Relaxed structures from a DFT study of these cases:
- Si2Cl6 adsorbed on a full inhibitor layer of butanethiol (bound by BuSH → C4H9S* + ½ H2; 6.1 per nm²) on bare Cu(111)
- the reaction Si2Cl6 → Si(SiCl3)Cl2* + Cl* at a full inhibitor layer of butanethiol (bound by BuSH → C4H9S* + ½ H2; 6.1 per nm²) on bare Cu(111)
- the reaction [C4H9S]* + Si2Cl6 → Cl* + [C4H9S]Si(SiCl3)Cl2 at a full inhibitor layer of butanethiol (bound by BuSH → C4H9S* + ½ H2; 6.1 per nm²) on bare Cu(111)
- the reaction Si2Cl6 → Si2Cl5* + Cl* at a full inhibitor layer of butanethiol (bound by BuSH → C4H9S* + ½ H2; 6.1 per nm²) on bare Cu(111)
- Si2Cl6 adsorbed on a full inhibitor layer of butanethiol (bound by BuSH → C4H9S* + ½ H2; 6.1 per nm²), less one molecule per cell, on bare Cu(111)
- the reaction Si2Cl6 → Si(SiCl3)Cl2* + Cl* at a full inhibitor layer of butanethiol (bound by BuSH → C4H9S* + ½ H2; 6.1 per nm²), less one molecule per cell, on bare Cu(111)
- the reaction Si2Cl6 → Si2Cl5* + Cl* at a full inhibitor layer of butanethiol (bound by BuSH → C4H9S* + ½ H2; 6.1 per nm²), less one molecule per cell, on bare Cu(111)
- the reaction [C4H9S]* + Si2Cl6 → Cl* + [C4H9S]Si(SiCl3)Cl2 at a full inhibitor layer of butanethiol (bound by BuSH → C4H9S* + ½ H2; 6.1 per nm²), less one molecule per cell, on bare Cu(111)

They can include metastable forms and reference structures, such as a clean host or a free molecule. Learned potentials proposed many of the starting structures, and made any amorphous part.

A slab (C32Cl6Cu108H72S8Si2), relaxed in r2SCAN+rVV10 with the first 54 atoms held:
228
Lattice="13.0813 0 0 -6.5407 11.3288 0 0 0 32.5" pbc="T T F"
Cu 2.907 0 6
Cu 7.267 0 6
Cu 11.628 0 6
Cu 0.727 1.259 6
Cu 5.087 1.259 6
Cu 9.448 1.259 6
Cu -1.454 2.518 6
Cu 2.907 2.518 6
Cu 7.267 2.518 6
Cu 0.727 3.776 6
Cu 5.087 3.776 6
Cu 9.448 3.776 6
Cu -1.454 5.035 6
Cu 2.907 5.035 6
Cu 7.267 5.035 6
Cu -3.634 6.294 6
Cu 0.727 6.294 6
Cu 5.087 6.294 6
Cu -1.454 7.553 6
Cu 2.907 7.553 6
Cu 7.267 7.553 6
Cu -3.634 8.811 6
Cu 0.727 8.811 6
Cu 5.087 8.811 6
Cu -5.814 10.07 6
Cu -1.453 10.07 6
Cu 2.907 10.07 6
Cu 1.454 0 8.056
Cu 5.814 0 8.056
Cu 10.174 0 8.056
Cu -0.727 1.259 8.056
Cu 3.634 1.259 8.056
Cu 7.994 1.259 8.056
Cu 1.454 2.518 8.056
Cu 5.814 2.518 8.056
Cu 10.174 2.518 8.056
Cu -0.727 3.776 8.056
Cu 3.634 3.776 8.056
Cu 7.994 3.776 8.056
Cu -2.907 5.035 8.056
Cu 1.454 5.035 8.056
Cu 5.814 5.035 8.056
Cu -0.727 6.294 8.056
Cu 3.634 6.294 8.056
Cu 7.994 6.294 8.056
Cu -2.907 7.553 8.056
Cu 1.454 7.553 8.056
Cu 5.814 7.553 8.056
Cu -5.087 8.811 8.056
Cu -0.727 8.811 8.056
Cu 3.634 8.811 8.056
Cu -2.907 10.07 8.056
Cu 1.454 10.07 8.056
Cu 5.814 10.07 8.056
Cu 2.172 1.248 10.137
Cu 6.531 1.245 10.131
Cu 10.888 1.246 10.136
Cu -0.008 2.503 10.072
Cu 4.359 2.524 10.112
Cu 8.72 2.522 10.101
Cu 2.185 3.748 10.09
Cu 6.525 3.746 10.102
Cu 10.894 3.748 10.096
Cu -0.033 5.025 10.08
Cu 4.357 5.025 10.098
Cu 8.722 5.025 10.103
Cu -2.188 6.302 10.093
Cu 2.185 6.301 10.089
Cu 6.524 6.304 10.101
Cu -0.007 7.546 10.074
Cu 4.359 7.526 10.113
Cu 8.721 7.528 10.101
Cu -2.191 8.805 10.137
Cu 2.171 8.803 10.138
Cu 6.531 8.806 10.132
Cu -4.359 10.064 10.091
Cu 0.004 10.064 10.101
Cu 4.365 10.067 10.092
Cu -2.175 11.314 10.092
Cu 2.183 11.315 10.092
Cu 6.546 11.313 10.1
Cu 5.091 1.277 12.14
Cu 9.455 1.267 12.146
Cu -1.432 2.568 12.147
Cu 0.725 3.802 12.083
Cu -1.446 5.028 12.113
Cu 2.863 5.027 12.093
Cu 7.28 5.027 12.062
Cu 0.726 6.251 12.083
Cu -1.432 7.486 12.145
Cu -3.627 8.789 12.146
Cu 5.089 8.777 12.141
Cu -5.804 10.117 12.141
Cu -1.441 10.114 12.149
Cu 2.916 10.117 12.131
Cu -3.625 11.267 12.127
Cu 0.737 11.263 12.136
Cu 5.099 11.266 12.145
Cu 0.728 1.287 12.153
Cu 2.876 2.598 12.184
Cu 7.27 2.581 12.155
Cu 5.09 3.779 12.197
Cu 9.47 3.754 12.175
Cu -3.611 6.303 12.178
Cu 5.09 6.276 12.197
Cu 2.877 7.454 12.18
Cu 7.269 7.472 12.151
Cu 0.728 8.766 12.156
S 3.564 1.244 13.881
S 7.917 1.264 13.894
S 12.275 1.26 13.917
S -0.806 8.799 13.921
S 3.552 8.814 13.881
S 7.919 8.789 13.894
S 10.023 5.029 14.021
S 4.987 5.029 14.096
H 7.145 4.13 14.746
H -0.918 5.922 14.74
H 7.168 5.901 14.705
H -0.925 4.144 14.77
C -1.497 5.04 15.029
C 6.586 5.03 15.021
H 5.419 0.561 15.249
H -3.307 9.517 15.246
H 1.034 9.623 15.243
H 5.402 9.57 15.22
H 1.042 0.493 15.26
H 9.776 0.587 15.266
C 4.685 1.365 15.347
H 0.913 2.256 15.286
H 5.201 2.324 15.252
H 9.559 2.349 15.269
H -3.518 7.756 15.303
H 5.22 7.803 15.271
H 0.918 7.86 15.324
C 4.685 8.754 15.343
C 0.344 1.326 15.37
C 9.04 1.39 15.361
C -4.04 8.716 15.366
C 0.342 8.788 15.378
C -1.844 5.068 16.504
C 6.331 5.07 16.514
H 3.327 0.321 16.636
C 3.889 1.263 16.633
C 8.239 1.287 16.645
C -4.839 8.855 16.648
C 3.892 8.874 16.63
H -5.365 9.818 16.644
H -1.04 9.83 16.642
H 3.321 9.811 16.616
H 7.708 0.327 16.665
H 12.042 0.318 16.658
C -0.45 1.243 16.66
H -1.175 2.065 16.701
H 3.146 2.067 16.669
H 7.466 2.063 16.66
H -2.468 5.946 16.714
H -1.178 8.085 16.728
H 3.156 8.064 16.683
H 7.465 8.084 16.685
C -0.452 8.904 16.666
H 5.722 4.206 16.809
H 10.622 4.194 16.752
H 5.737 5.958 16.763
H 8.221 4.194 17.046
H 8.237 5.938 16.991
H 0.015 4.222 17.19
H -0.002 5.973 17.152
C 7.633 5.081 17.307
C -0.612 5.096 17.399
H 1.198 0.49 17.821
H 5.564 0.57 17.796
H 9.909 0.652 17.845
H -3.159 9.506 17.825
H 5.565 9.6 17.776
H 1.193 9.689 17.811
C 0.439 1.276 17.901
C 4.776 1.326 17.874
C 9.119 1.41 17.886
H 0.992 2.222 17.932
H 5.291 2.293 17.905
H 9.632 2.379 17.871
H -3.456 7.784 17.902
H 5.301 7.877 17.918
C -3.958 8.759 17.89
C 4.781 8.841 17.87
C 0.438 8.901 17.907
H 0.997 7.958 17.955
C 7.389 5.13 18.806
C -0.999 5.124 18.871
Cl 3.319 5.111 18.86
H -1.574 4.233 19.139
H 6.809 4.264 19.134
H -1.625 5.994 19.091
H 6.817 6.022 19.076
H 3.495 10.036 19.148
H 3.492 0.15 19.171
H 12.176 0.154 19.184
H 7.842 0.292 19.241
C -0.351 1.097 19.19
C 3.989 1.124 19.161
C 8.331 1.268 19.182
H 7.551 2.031 19.25
C -4.738 8.95 19.185
C -0.35 9.098 19.194
C 3.994 9.063 19.154
H -5.219 9.931 19.214
H -0.918 10.032 19.169
H -1.076 1.904 19.322
H 3.213 1.886 19.266
H 7.559 8.196 19.284
H -1.062 8.284 19.349
H 3.22 8.301 19.272
H 8.322 5.144 19.376
H -0.128 5.168 19.526
H 4.634 1.178 20.04
H 4.64 9.024 20.034
H 0.306 1.09 20.062
H 8.978 1.372 20.056
H -4.086 8.872 20.058
H 0.31 9.134 20.063
Si 2.836 5.106 20.839
Cl 1.73 3.452 21.275
Cl 1.746 6.768 21.289
Cl 5.845 3.423 21.826
Cl 5.863 6.758 21.821
Si 4.743 5.097 22.183
Cl 4.135 5.102 24.126

A slab (C32Cl6Cu108H72S8Si2), relaxed in r2SCAN+rVV10 with the first 54 atoms held:
228
Lattice="13.0813 0 0 -6.5407 11.3288 0 0 0 32.5" pbc="T T F"
Cu 2.907 0 6
Cu 7.267 0 6
Cu 11.628 0 6
Cu 0.727 1.259 6
Cu 5.087 1.259 6
Cu 9.448 1.259 6
Cu -1.454 2.518 6
Cu 2.907 2.518 6
Cu 7.267 2.518 6
Cu 0.727 3.776 6
Cu 5.087 3.776 6
Cu 9.448 3.776 6
Cu -1.454 5.035 6
Cu 2.907 5.035 6
Cu 7.267 5.035 6
Cu -3.634 6.294 6
Cu 0.727 6.294 6
Cu 5.087 6.294 6
Cu -1.454 7.553 6
Cu 2.907 7.553 6
Cu 7.267 7.553 6
Cu -3.634 8.811 6
Cu 0.727 8.811 6
Cu 5.087 8.811 6
Cu -5.814 10.07 6
Cu -1.453 10.07 6
Cu 2.907 10.07 6
Cu 1.454 0 8.056
Cu 5.814 0 8.056
Cu 10.174 0 8.056
Cu -0.727 1.259 8.056
Cu 3.634 1.259 8.056
Cu 7.994 1.259 8.056
Cu 1.454 2.518 8.056
Cu 5.814 2.518 8.056
Cu 10.174 2.518 8.056
Cu -0.727 3.776 8.056
Cu 3.634 3.776 8.056
Cu 7.994 3.776 8.056
Cu -2.907 5.035 8.056
Cu 1.454 5.035 8.056
Cu 5.814 5.035 8.056
Cu -0.727 6.294 8.056
Cu 3.634 6.294 8.056
Cu 7.994 6.294 8.056
Cu -2.907 7.553 8.056
Cu 1.454 7.553 8.056
Cu 5.814 7.553 8.056
Cu -5.087 8.811 8.056
Cu -0.727 8.811 8.056
Cu 3.634 8.811 8.056
Cu -2.907 10.07 8.056
Cu 1.454 10.07 8.056
Cu 5.814 10.07 8.056
Cu 2.174 1.246 10.126
Cu 6.529 1.243 10.129
Cu 10.891 1.249 10.124
Cu 0.001 2.523 10.096
Cu 4.357 2.508 10.097
Cu 8.715 2.517 10.089
Cu 2.184 3.754 10.12
Cu 6.534 3.753 10.096
Cu 10.888 3.764 10.092
Cu -0.022 5.025 10.119
Cu 4.346 5.024 10.129
Cu 8.692 5.024 10.14
Cu -2.196 6.284 10.09
Cu 2.183 6.293 10.118
Cu 6.532 6.293 10.094
Cu 0.002 7.525 10.097
Cu 4.359 7.539 10.097
Cu 8.717 7.53 10.09
Cu -2.189 8.801 10.121
Cu 2.175 8.804 10.126
Cu 6.53 8.806 10.13
Cu -4.366 10.066 10.089
Cu -0.002 10.062 10.104
Cu 4.365 10.079 10.099
Cu -2.175 11.297 10.1
Cu 2.177 11.31 10.091
Cu 6.541 11.315 10.106
Cu 5.105 1.226 12.143
Cu 0.759 1.273 12.143
Cu 9.461 1.257 12.127
Cu -1.465 2.574 12.115
Cu 7.264 2.554 12.142
Cu 5.089 3.693 12.142
Cu 0.719 3.755 12.146
Cu -1.463 5.029 12.15
Cu 0.72 6.3 12.149
Cu 5.089 6.358 12.146
Cu -1.466 7.48 12.112
Cu 7.263 7.497 12.14
Cu -3.619 8.797 12.123
Cu 0.762 8.781 12.14
Cu 5.105 8.827 12.144
Cu 2.921 10.122 12.133
Cu -3.623 11.258 12.129
Cu 2.916 2.538 12.175
Cu 9.422 3.723 12.153
Cu 2.938 5.026 12.161
Cu 7.23 5.026 12.167
Cu 9.422 6.328 12.157
Cu 2.917 7.513 12.171
Cu -5.805 10.12 12.154
Cu -1.445 10.08 12.183
Cu 0.737 11.258 12.151
Cu 5.095 11.3 12.181
S 3.626 1.204 13.901
S -0.699 1.277 13.88
S 7.98 1.275 13.88
S 5.56 5.023 13.894
S 10.134 5.021 13.892
S -0.688 8.777 13.878
S 3.625 8.834 13.904
S 7.994 8.767 13.879
Cl 1.392 5.026 13.999
H 5.735 1.194 15.086
H 5.744 8.837 15.074
H 1.275 1.076 15.248
H 9.722 2.258 15.209
H 7.374 4.162 15.216
H 7.333 5.935 15.231
H -3.368 7.751 15.212
H 9.769 0.485 15.263
C 9.117 1.357 15.341
C 6.724 5.033 15.334
C -3.951 8.667 15.34
H 1.279 9.003 15.253
H -3.28 9.523 15.254
C 0.232 0.8 15.411
C 4.716 1.434 15.39
C 4.728 8.595 15.385
C 0.231 9.258 15.415
H -1.34 4.148 15.462
C -1.988 5.026 15.492
H -1.359 5.918 15.465
H 0.133 10.345 15.466
H 6.695 11.04 15.456
H 4.649 2.505 15.585
H 4.663 7.523 15.578
H 4.533 10.466 16.424
H -2.022 10.891 16.428
C 4.255 0.615 16.584
C 8.317 1.365 16.628
H 11.645 1.354 16.65
C -0.35 1.478 16.632
H 7.615 2.208 16.623
H -0.151 2.554 16.577
H 9.483 4.131 16.588
C 5.935 5.003 16.629
H 9.458 5.877 16.588
H -0.124 7.492 16.57
H 7.61 7.859 16.626
C -0.341 8.564 16.631
C -4.75 8.684 16.628
H -1.429 8.67 16.649
C 4.274 9.413 16.581
H 7.709 0.456 16.674
H 3.165 0.659 16.668
H 5.306 4.11 16.663
C 10.128 5.013 16.663
H 5.239 5.845 16.666
H 3.185 9.365 16.673
H -5.335 9.608 16.67
Cl 2.544 3.384 16.938
Cl 2.548 6.667 16.948
Si 1.294 5.025 17.526
H 9.904 0.594 17.844
H 5.965 1.032 17.83
H 9.811 2.341 17.837
H 7.539 4.186 17.8
C 6.848 5.033 17.845
H 7.475 5.93 17.805
H -3.276 7.677 17.835
H 5.991 9.014 17.823
H -3.146 9.422 17.841
C 0.249 0.916 17.919
H 1.34 0.97 17.861
C 4.879 1.125 17.885
C 9.202 1.431 17.868
C -3.865 8.6 17.867
C 4.907 8.906 17.88
C 0.249 9.13 17.921
H 1.341 9.092 17.863
H 4.662 2.192 17.98
C -2.24 5.024 18.015
H 4.705 7.835 17.972
H -0.026 10.186 18.007
H 6.529 11.184 18.002
H -1.567 4.163 18.068
H -1.584 5.898 18.063
C 4.365 0.406 19.124
H 0.066 2.724 19.088
H 0.086 7.315 19.082
C -0.214 8.363 19.149
C 4.385 9.616 19.121
H -1.928 10.671 19.111
H 4.617 10.683 19.106
H 3.279 0.499 19.208
C 8.41 1.382 19.168
H 11.769 1.643 19.248
C -0.224 1.673 19.15
H 7.684 2.198 19.228
H 5.467 4.097 19.229
H 9.275 4.129 19.237
C 6.076 5 19.153
C 9.909 5.018 19.218
H 5.398 5.852 19.233
H 9.251 5.889 19.227
H 7.689 7.864 19.234
H -1.303 8.381 19.248
C -4.652 8.667 19.169
H 3.301 9.506 19.207
H 7.861 0.442 19.258
H -5.186 9.617 19.255
Si 1.895 5.019 19.886
H 4.8 0.834 20.029
H 9.072 1.462 20.033
H 6.748 5.025 20.015
H -3.99 8.581 20.032
H 4.829 9.194 20.024
H 0.21 1.268 20.066
H -2.591 5.03 20.14
H 0.216 8.767 20.067
Cl 2.942 3.357 20.549
Cl 2.941 6.677 20.56
Cl 0.149 5.016 21.012

A slab (C32Cl6Cu108H72S8Si2), relaxed in r2SCAN+rVV10 with the first 54 atoms held:
228
Lattice="13.0813 0 0 -6.5407 11.3288 0 0 0 32.5" pbc="T T F"
Cu 2.907 0 6
Cu 7.267 0 6
Cu 11.628 0 6
Cu 0.727 1.259 6
Cu 5.087 1.259 6
Cu 9.448 1.259 6
Cu -1.454 2.518 6
Cu 2.907 2.518 6
Cu 7.267 2.518 6
Cu 0.727 3.776 6
Cu 5.087 3.776 6
Cu 9.448 3.776 6
Cu -1.454 5.035 6
Cu 2.907 5.035 6
Cu 7.267 5.035 6
Cu -3.634 6.294 6
Cu 0.727 6.294 6
Cu 5.087 6.294 6
Cu -1.454 7.553 6
Cu 2.907 7.553 6
Cu 7.267 7.553 6
Cu -3.634 8.811 6
Cu 0.727 8.811 6
Cu 5.087 8.811 6
Cu -5.814 10.07 6
Cu -1.453 10.07 6
Cu 2.907 10.07 6
Cu 1.454 0 8.056
Cu 5.814 0 8.056
Cu 10.174 0 8.056
Cu -0.727 1.259 8.056
Cu 3.634 1.259 8.056
Cu 7.994 1.259 8.056
Cu 1.454 2.518 8.056
Cu 5.814 2.518 8.056
Cu 10.174 2.518 8.056
Cu -0.727 3.776 8.056
Cu 3.634 3.776 8.056
Cu 7.994 3.776 8.056
Cu -2.907 5.035 8.056
Cu 1.454 5.035 8.056
Cu 5.814 5.035 8.056
Cu -0.727 6.294 8.056
Cu 3.634 6.294 8.056
Cu 7.994 6.294 8.056
Cu -2.907 7.553 8.056
Cu 1.454 7.553 8.056
Cu 5.814 7.553 8.056
Cu -5.087 8.811 8.056
Cu -0.727 8.811 8.056
Cu 3.634 8.811 8.056
Cu -2.907 10.07 8.056
Cu 1.454 10.07 8.056
Cu 5.814 10.07 8.056
Cu 2.173 1.243 10.13
Cu 6.529 1.253 10.121
Cu 10.889 1.25 10.13
Cu 0.002 2.517 10.101
Cu 4.37 2.529 10.106
Cu 8.719 2.521 10.096
Cu 2.181 3.753 10.104
Cu 6.542 3.762 10.105
Cu 10.904 3.75 10.095
Cu -0.022 5.019 10.114
Cu 4.342 5.023 10.107
Cu 8.723 5.023 10.115
Cu -2.179 6.293 10.094
Cu 2.177 6.287 10.103
Cu 6.536 6.292 10.116
Cu 0.002 7.524 10.1
Cu 4.35 7.538 10.079
Cu 8.714 7.533 10.102
Cu -2.188 8.798 10.13
Cu 2.158 8.807 10.125
Cu 6.524 8.795 10.117
Cu -4.36 10.064 10.095
Cu -0.007 10.063 10.092
Cu 4.357 10.07 10.091
Cu -2.178 11.312 10.1
Cu 2.178 11.314 10.085
Cu 6.536 11.318 10.084
Cu 9.458 1.249 12.139
Cu 5.105 1.277 12.143
Cu 2.93 2.546 12.141
Cu 7.266 2.559 12.147
Cu 0.727 3.742 12.141
Cu -1.456 5.013 12.143
Cu 2.921 5.014 12.144
Cu 7.364 5.015 12.131
Cu -3.613 6.331 12.135
Cu 0.717 6.274 12.142
Cu 5.015 6.328 12.112
Cu 2.873 7.501 12.135
Cu -3.598 8.788 12.147
Cu 5.076 8.791 12.133
Cu 2.895 10.121 12.133
Cu 7.239 10.101 12.095
Cu 0.722 11.258 12.117
Cu 5.083 11.263 12.144
Cu 0.747 1.255 12.155
Cu -1.436 2.545 12.153
Cu 9.474 3.701 12.154
Cu 5.103 3.797 12.191
Cu -1.436 7.474 12.153
Cu 7.245 7.501 12.179
Cu 0.715 8.782 12.16
Cu -1.442 10.104 12.155
Cu -3.639 11.248 12.153
S 5.968 5.185 13.844
S 3.63 1.137 13.885
S 12.307 1.229 13.894
S 7.946 1.252 13.864
S 10.148 4.963 13.912
S -0.809 8.723 13.927
S -5.051 8.78 13.866
S 3.545 8.841 13.86
Cl 1.459 4.991 14.019
H 5.545 0.079 14.915
H 1.058 7.756 15.139
H 5.467 9.629 15.085
H 6.669 3.375 15.23
H 1.023 0.465 15.301
C 4.742 0.703 15.309
H 9.864 0.882 15.269
H -1.521 3.618 15.317
H -0.982 5.302 15.319
H 8.622 6.974 15.304
C 4.66 8.937 15.336
C 0.287 1.264 15.422
C 8.964 1.486 15.395
H 0.808 2.222 15.402
H 9.252 2.541 15.387
C 6.041 4.247 15.432
C -1.855 4.654 15.404
H 5.072 7.93 15.433
C -4.336 8.053 15.409
H -3.267 8.284 15.388
C 0.332 8.533 15.386
H 0.859 9.489 15.458
H 5.156 1.663 15.613
H 5.016 3.931 15.624
H -2.709 10.316 16.227
H 7.605 5.375 16.393
C 4.007 0.043 16.458
H 3.594 10.407 16.485
H 7.922 0.045 16.598
H 12.019 0.114 16.625
H 3.028 0.506 16.594
C 8.175 1.111 16.633
H 7.224 1.651 16.647
H 9.481 4.364 16.626
C 6.563 5.095 16.575
H 5.982 6.019 16.629
H -0.849 7.196 16.584
H 6.995 8.32 16.61
C 8.051 8.596 16.64
H 2.953 8.779 16.618
C 3.879 9.353 16.567
H -4.989 9.692 16.643
C -0.565 1.086 16.666
H 11.722 1.839 16.674
C -2.654 4.917 16.667
H -2.921 5.977 16.702
C -0.439 8.209 16.653
Cl 2.963 3.024 16.796
H -1.289 8.891 16.76
Cl 3.384 6.201 16.866
Si 1.851 4.778 17.372
C 4.811 0.204 17.75
H -0.785 10.985 17.668
H 1.325 7.671 17.757
C 4.674 9.116 17.849
H 5.577 9.734 17.849
H 1.082 0.479 17.912
H 9.888 0.854 17.911
H 5.075 1.262 17.856
C 8.948 1.414 17.914
H 9.231 2.471 17.92
H -1.641 3.483 17.916
H 7.183 3.549 17.941
H 5.452 3.833 17.911
C 6.424 4.337 17.897
C -1.907 4.544 17.944
H 8.616 6.96 17.902
C -4.402 8.051 17.918
H 5.017 8.076 17.858
H -3.332 8.288 17.924
C 0.453 8.318 17.887
C 0.256 1.199 17.95
H 0.725 2.185 17.983
H -0.952 5.075 17.974
H 0.842 9.342 17.955
H -2.779 10.045 18.931
C -2.488 11.094 18.99
H 3.147 0.362 19.116
C 6.529 5.233 19.122
H 5.747 5.997 19.103
H 2.991 8.705 19.134
C 3.85 9.375 19.1
H 3.482 10.401 19.133
H 7.864 0.033 19.193
C -0.551 0.988 19.223
C 8.152 1.087 19.171
H 7.235 1.679 19.225
H 9.396 4.321 19.179
C -2.721 4.839 19.196
H 7.496 5.736 19.177
H -0.6 6.912 19.156
C -0.265 7.952 19.178
C 8.012 8.576 19.182
H -5.082 9.669 19.199
H 12.076 -0.001 19.257
H 11.732 1.73 19.313
H -2.925 5.909 19.29
H 6.981 8.228 19.252
H -1.14 8.585 19.341
Si 2.379 4.563 19.728
H -1.882 11.224 19.889
H 6.399 4.657 20.04
H 0.396 8.062 20.039
H 4.438 9.202 20.004
H 0.087 1.096 20.101
H 8.737 1.291 20.07
H -2.187 4.525 20.093
H -4.543 8.236 20.077
Cl 3.741 3.105 20.309
Cl 3.015 6.31 20.64
Cl 0.615 4.058 20.705

A slab (C32Cl6Cu108H72S8Si2), relaxed in r2SCAN+rVV10 with the first 54 atoms held:
228
Lattice="13.0813 0 0 -6.5407 11.3288 0 0 0 32.5" pbc="T T F"
Cu 2.907 0 6
Cu 7.267 0 6
Cu 11.628 0 6
Cu 0.727 1.259 6
Cu 5.087 1.259 6
Cu 9.448 1.259 6
Cu -1.454 2.518 6
Cu 2.907 2.518 6
Cu 7.267 2.518 6
Cu 0.727 3.776 6
Cu 5.087 3.776 6
Cu 9.448 3.776 6
Cu -1.454 5.035 6
Cu 2.907 5.035 6
Cu 7.267 5.035 6
Cu -3.634 6.294 6
Cu 0.727 6.294 6
Cu 5.087 6.294 6
Cu -1.454 7.553 6
Cu 2.907 7.553 6
Cu 7.267 7.553 6
Cu -3.634 8.811 6
Cu 0.727 8.811 6
Cu 5.087 8.811 6
Cu -5.814 10.07 6
Cu -1.453 10.07 6
Cu 2.907 10.07 6
Cu 1.454 0 8.056
Cu 5.814 0 8.056
Cu 10.174 0 8.056
Cu -0.727 1.259 8.056
Cu 3.634 1.259 8.056
Cu 7.994 1.259 8.056
Cu 1.454 2.518 8.056
Cu 5.814 2.518 8.056
Cu 10.174 2.518 8.056
Cu -0.727 3.776 8.056
Cu 3.634 3.776 8.056
Cu 7.994 3.776 8.056
Cu -2.907 5.035 8.056
Cu 1.454 5.035 8.056
Cu 5.814 5.035 8.056
Cu -0.727 6.294 8.056
Cu 3.634 6.294 8.056
Cu 7.994 6.294 8.056
Cu -2.907 7.553 8.056
Cu 1.454 7.553 8.056
Cu 5.814 7.553 8.056
Cu -5.087 8.811 8.056
Cu -0.727 8.811 8.056
Cu 3.634 8.811 8.056
Cu -2.907 10.07 8.056
Cu 1.454 10.07 8.056
Cu 5.814 10.07 8.056
Cu 8.7 0.004 10.056
Cu 10.892 1.222 10.149
Cu 2.171 1.257 10.126
Cu 6.52 1.259 10.119
Cu 0.003 2.514 10.074
Cu 4.346 2.528 10.146
Cu 8.718 2.525 10.101
Cu 10.899 3.742 10.086
Cu 2.191 3.778 10.129
Cu 6.515 3.752 10.124
Cu -0.009 5.019 10.13
Cu 4.366 5.012 10.147
Cu 8.74 5.019 10.094
Cu -2.184 6.288 10.082
Cu 2.199 6.263 10.122
Cu 6.536 6.298 10.105
Cu 0.002 7.523 10.07
Cu 4.345 7.529 10.107
Cu 8.732 7.526 10.104
Cu -2.19 8.804 10.128
Cu 2.157 8.792 10.101
Cu 6.546 8.791 10.1
Cu -4.365 10.064 10.096
Cu -0.017 10.071 10.089
Cu 4.354 10.063 10.106
Cu -2.187 11.318 10.102
Cu 6.515 11.301 10.112
Cu 2.78 10.119 12.05
Cu 0.701 1.22 12.101
Cu 5.104 1.289 12.148
Cu 9.434 1.263 12.13
Cu -1.45 2.52 12.108
Cu 0.725 3.772 12.135
Cu -1.455 5.006 12.129
Cu 7.316 5.03 12.055
Cu 0.735 6.248 12.117
Cu -1.439 7.461 12.108
Cu 5.144 8.736 12.095
Cu 0.677 8.8 12.104
Cu 7.252 10.072 12.123
Cu -3.681 11.264 12.138
Cu 0.676 11.288 12.115
Cu 2.886 2.53 12.19
Cu 7.276 2.589 12.168
Cu 9.475 3.733 12.177
Cu -3.599 6.294 12.166
Cu 5.131 6.274 12.164
Cu 7.301 7.461 12.169
Cu 2.901 7.579 12.153
Cu -3.604 8.779 12.155
Cu -1.488 10.129 12.168
Cu 5.156 3.8 12.344
Cu 3.024 5.029 12.272
Cu 5.014 11.191 12.317
S 3.964 9.523 13.819
S 3.784 0.892 13.915
S -0.661 1.246 13.902
S 7.946 1.198 13.87
S 8.034 8.739 13.904
S -0.809 8.8 13.866
S 10.119 4.982 13.99
Cl 1.836 6.727 14.098
Cl 1.714 3.478 14.207
Si 4.137 5.014 14.438
H 7.365 5.176 14.629
H -0.877 3.981 14.675
Cl 5.319 6.775 14.725
S 5.688 3.473 14.786
H 1.452 1.132 15.065
C -1.501 4.757 15.117
H -0.945 5.696 15.096
H 1.303 8.839 15.061
H -1.708 10.478 15.133
H 9.759 0.469 15.241
C 0.447 0.813 15.332
H 9.568 2.219 15.285
H 7.964 3.699 15.349
C 0.296 9.162 15.315
C 4.6 0.176 15.393
C 9.033 1.269 15.359
C 7.145 4.419 15.383
H -3.945 7.212 15.39
H 0.293 10.246 15.414
H -6.105 11.055 15.399
H 5.526 0.747 15.495
C -4.195 8.271 15.486
H -3.261 8.837 15.5
H 5.617 9.291 15.495
C 4.685 9.857 15.475
H 4.923 10.916 15.496
H -0.299 7.38 16.316
H 0.102 2.583 16.438
H 10.461 3.527 16.477
C -1.918 4.364 16.522
C -0.253 8.45 16.532
H 3.43 8.459 16.506
C 8.227 1.142 16.638
C -0.068 1.513 16.572
H 7.428 1.886 16.645
C 3.781 9.482 16.627
H 2.895 10.12 16.633
H 7.728 0.17 16.658
C 3.761 0.255 16.65
H 3.212 1.192 16.659
H 11.926 1.38 16.651
Si 3.186 5.012 16.676
H 7.109 7.959 16.655
C 8.016 8.57 16.695
H -1.286 8.773 16.711
H -5.395 9.613 16.659
H -3.525 10.784 16.658
C 6.997 5.051 16.758
H 6.03 5.535 16.848
H 7.722 5.87 16.807
H -1.03 3.968 17.015
Cl 1.172 5.224 17.059
H 9.577 5.681 17.08
H -1.917 6.391 17.226
C -2.482 5.47 17.392
Cl 3.686 3.32 17.744
H 1.552 8.177 17.659
C 0.584 8.667 17.788
H -1.277 10.591 17.829
C 4.658 0.171 17.887
H 9.878 0.531 17.87
H 5.368 1.004 17.851
C 0.585 1.068 17.874
H 1.643 1.323 17.858
C 9.084 1.28 17.894
H 9.597 2.245 17.893
H 6.492 3.309 17.895
H 8.207 3.686 17.866
C 7.213 4.13 17.942
Cl 3.984 6.463 17.927
H 5.383 8.903 17.92
C 4.571 9.635 17.929
H 0.795 9.734 17.912
H 5.061 10.615 17.924
C -4.338 8.329 18.017
H -3.424 8.933 18.039
H -6.007 11.307 17.96
H -4.008 7.292 18.066
C -2.438 5.109 18.871
H 0.036 2.806 19.04
H -0.268 7.057 18.959
C -0.094 8.131 19.04
H 11.948 1.487 19.138
C -0.066 1.719 19.086
H 10.072 4.202 19.083
C 3.916 0.194 19.217
H 7.746 0.172 19.202
C 8.271 1.131 19.175
H -1.407 4.927 19.188
H -1.063 8.613 19.204
C 7.883 8.63 19.237
C 3.773 9.495 19.22
H -5.541 9.668 19.246
H 7.515 1.912 19.259
C 7.075 4.851 19.275
H 7.774 5.688 19.338
H 6.998 7.99 19.258
H 3.303 8.517 19.308
H 2.983 10.242 19.284
H -3.353 10.712 19.285
H 3.375 1.131 19.362
H 6.066 5.246 19.404
H -2.84 5.907 19.499
H 0.52 8.301 19.927
H 0.397 1.382 20.016
H 4.614 0.084 20.05
H 8.91 1.185 20.059
H 7.286 4.184 20.113
H 4.427 9.631 20.085
H -4.642 8.455 20.161
